Relaxed surfaces of LaAsO4 (P21/c)

Miller indices refer to the conventional cell with roughly a = 6.8 Å, b = 7.2 Å, c = 8.5 Å, beta = 126.4°. A slab's termination, or an adsorbate's site, needn't be the most stable one. Unless it was free, the lattice is the bulk crystal's, which may come from another functional.

A (011) slab (12 As, 12 La and 48 O atoms), relaxed in r2SCAN:
72
Lattice="6.777 0 0 1.7734 9.9325 0 0 0 31.4499" pbc="T T F"
O 4.414 2.189 7.849
O 6.741 3.781 8.672
As 5.594 2.572 8.976
La 2.286 2.444 9.062
O 6.655 1.296 9.413
O 4.529 6.231 9.476
O 2.507 0.093 9.714
O 2.169 4.716 9.788
O 6.523 8.291 10.239
O 4.59 3.113 10.251
La 6.669 5.768 10.401
As 3.24 5.853 10.455
O 2.09 7.091 10.689
As 5.341 9.345 10.847
La 1.901 9.477 11.095
O 2.167 2.258 11.421
O 4.585 0.535 11.611
O 4.24 8.629 11.927
O 3.855 5.365 11.963
O 6.735 3.884 12.063
As 1.068 2.747 12.61
La 4.41 2.848 12.617
O 6.436 6.64 12.715
O 6.903 1.382 12.98
O 1.652 8.518 13.441
O 2.152 3.242 13.791
La 4.117 7.099 13.855
As 7.447 7.219 13.927
O 4.306 1.202 14.515
O 1.799 6.116 14.521
O 4.46 4.665 14.581
O 3.88 9.38 14.867
O 6.33 7.776 15.065
O 6.507 2.996 15.251
La 6.604 0.5 15.39
As 3.156 0.56 15.569
As 5.394 4.105 15.881
La 1.946 4.164 16.06
O 2.043 1.668 16.199
O 3.994 6.82 16.385
O 6.443 5.217 16.583
O 4.09 -0.001 16.868
O 4.244 3.463 16.935
O 1.748 8.481 16.929
As 2.877 7.378 17.523
La 6.207 7.498 17.595
O 6.398 1.423 17.659
O 1.894 6.079 18.008
O 1.647 3.282 18.47
O 3.888 7.957 18.735
La 4.14 1.817 18.833
As 0.705 1.918 18.84
O 1.815 0.781 19.387
O 6.084 5.968 19.523
O 6.469 9.232 19.486
O 3.965 4.129 19.839
O 6.384 2.406 20.029
La 1.646 5.12 20.355
As 4.983 5.252 20.603
O 1.457 7.506 20.761
As 7.084 8.744 20.995
La 3.654 8.829 21.049
O 3.961 1.552 21.199
O 3.801 6.306 21.211
O 6.044 4.571 21.736
O 8.155 9.881 21.661
O 1.895 3.369 22.036
O 5.794 8.366 21.974
La 6.265 2.221 22.388
As 2.956 2.092 22.474
O 1.809 0.883 22.778
O 4.136 2.476 23.601

A (010) slab (8 As, 8 La and 32 O atoms), relaxed in r2SCAN:
48
Lattice="6.777 0 0 1.7734 6.8065 0 0 0 30.1354" pbc="T T F"
O 6.219 1.636 7.988
O 1.941 0.236 8.491
As 0.8 1.4 8.948
La 4.072 1.451 9.032
O 1.821 2.755 9.134
O 4.197 3.948 9.263
O 6.328 5.903 9.54
As 5.32 4.734 10.249
La 1.957 4.939 10.342
O 6.931 0.786 10.413
O 6.489 3.67 10.837
O 4.202 1.594 11.431
O 4.296 5.332 11.467
O 2.077 3.294 12.149
La 6.553 1.931 12.575
As 3.124 2.069 12.647
O 8.334 6.024 12.565
O 2.04 0.891 13.147
O 6.392 4.194 13.661
O 4.137 2.686 13.855
La 4.124 5.347 13.946
As 7.436 5.486 13.9
O 6.32 6.722 14.23
O 6.704 1.609 15.073
O 1.846 5.198 15.062
O 2.23 0.085 15.905
As 1.114 1.321 16.236
La 4.427 1.459 16.19
O 4.413 4.12 16.28
O 2.158 2.613 16.474
O 6.51 5.916 16.989
As 5.426 4.737 17.488
O 0.216 0.783 17.57
La 1.997 4.876 17.56
O 6.473 3.512 17.986
O 4.254 1.475 18.669
O 4.349 5.213 18.704
O 2.062 3.137 19.298
O 1.619 6.021 19.723
La 6.593 1.868 19.793
As 3.23 2.072 19.887
O 2.222 0.903 20.595
O 4.353 2.858 20.872
O 6.729 4.051 21.001
La 4.478 5.356 21.103
As 7.751 5.407 21.188
O 6.61 6.57 21.644
O 2.331 5.17 22.148

A (001) slab (8 As, 8 La and 32 O atoms), relaxed in r2SCAN:
48
Lattice="6.777 0 0 0 7.2337 0 0 0 29.0162" pbc="T T F"
O 0.745 2.572 7.916
O 0.313 5.874 8.533
O 5.104 1.071 8.607
As 6.219 2.309 8.951
O 5.103 3.597 9.151
La 2.746 2.364 9.271
O 2.648 7.211 9.421
As 1.48 6.009 9.701
La 4.973 6.033 9.698
O 2.528 4.687 9.962
O 0.36 1.976 10.364
O 0.614 6.202 11.156
O 4.84 0.575 11.403
O 2.768 2.366 11.802
O 4.624 4.998 11.901
As 3.711 1.139 12.525
La 0.258 1.082 12.606
O 0.065 3.589 12.913
La 2.314 4.734 13.003
O 2.58 7.215 12.98
As 5.658 4.755 13.213
O 4.751 1.686 13.723
O 6.538 6.099 13.75
O 4.532 4.432 14.435
O 2.245 2.802 14.581
O 0.239 1.135 15.267
O 2.026 5.548 15.293
As 1.119 2.478 15.803
O 4.197 0.019 16.036
La 4.463 2.5 16.013
O 6.712 3.645 16.103
La 6.519 6.152 16.41
As 3.066 6.094 16.491
O 2.153 2.235 17.115
O 4.009 4.867 17.214
O 1.937 6.658 17.613
O 6.163 1.032 17.86
O 6.417 5.257 18.653
O 4.249 2.547 19.055
La 1.804 1.2 19.318
As 5.297 1.225 19.315
O 4.129 0.023 19.596
La 4.031 4.87 19.745
O 1.674 3.636 19.865
As 0.558 4.925 20.065
O 1.673 6.163 20.41
O 6.464 1.36 20.483
O 6.032 4.661 21.101

A (021) slab (16 As, 16 La and 64 O atoms), relaxed in r2SCAN:
96
Lattice="6.777 0 0 -3.2302 15.4156 0 0 0 28.8656" pbc="T T F"
O -0.859 13.96 8.021
O -0.571 6.482 8.602
O 1.93 1.365 8.74
O -0.463 2.982 8.934
O 1.759 8.243 8.873
O -0.383 10.758 8.947
O 1.676 12.906 9.015
O 4.619 0.029 9.073
As 0.406 14.032 9.109
La -2.832 14.331 9.419
As 0.612 7.197 9.555
La 4.178 2.225 9.742
As 0.865 2.281 9.679
La 4.079 7.077 9.684
O 4.009 9.438 9.664
La 1.766 10.61 9.945
O 4.017 11.979 9.937
As -1.66 10.682 10.002
O 1.684 6.162 10.392
O 1.981 3.278 10.491
O -0.406 8.071 10.614
O -0.49 13.958 10.575
O 0.148 1.086 10.69
O 4.318 4.846 10.907
O -1.062 10.639 11.589
O 3.439 14.114 11.849
O 1.445 12.067 11.898
O 4.147 1.411 11.954
O 3.981 7.488 11.996
O -0.43 3.43 12.11
O 1.808 9.28 12.074
As 5.263 4.707 12.321
La 1.809 4.817 12.444
O -0.447 5.971 12.657
La -0.845 12.917 12.751
As 2.474 13.066 12.768
As 2.885 8.348 12.968
La -0.527 8.483 12.97
La 6.498 1.139 13.115
O -1.209 15.346 13.114
As 3.049 1.245 13.236
O 1.934 2.504 13.362
O 4.109 4.453 13.527
O 1.372 14.032 13.62
O 3.622 12.226 13.672
O 1.892 7.227 13.756
O 3.977 9.188 13.93
O -0.515 10.78 14.274
O 4.062 1.241 14.592
O -0.431 2.833 14.936
O 1.655 4.794 15.11
O -1.055 13.405 15.246
O 3.472 15.211 15.194
O -0.562 7.568 15.338
O 1.613 9.518 15.503
As 0.498 10.776 15.629
La 3.825 10.883 15.75
O 1.526 12.091 15.751
La 4.074 3.538 15.895
As 0.661 3.673 15.898
As -2.158 14.371 16.097
La 1.162 14.52 16.115
O 3.994 6.05 16.208
La 1.738 7.204 16.422
As 5.06 7.314 16.545
O 1.739 2.741 16.791
O 3.977 8.591 16.756
O -0.434 4.533 16.869
O -0.6 10.61 16.912
O 3.655 13.322 17.017
O -1.128 15.37 16.967
O 4.609 1.382 17.276
O -0.771 7.175 17.959
O 3.399 10.936 18.176
O 3.953 3.95 18.252
O 0.807 13.479 18.29
O 1.566 8.743 18.375
O 1.863 5.859 18.473
O 6.307 0.043 18.928
As 5.206 1.339 18.864
La 1.781 1.412 18.921
La -0.631 9.796 19.123
O -0.462 2.583 19.202
La -0.532 4.945 19.181
As 2.682 9.74 19.187
As 2.935 4.825 19.31
La 3.148 13.106 19.446
O -1.072 11.992 19.792
As -0.09 13.405 19.756
O 3.93 1.263 19.919
O 4.01 9.039 19.932
O -1.36 14.531 19.851
O 1.788 3.778 19.992
O 1.617 10.656 20.126
O 4.118 5.539 20.263
O 1.176 13.477 20.845
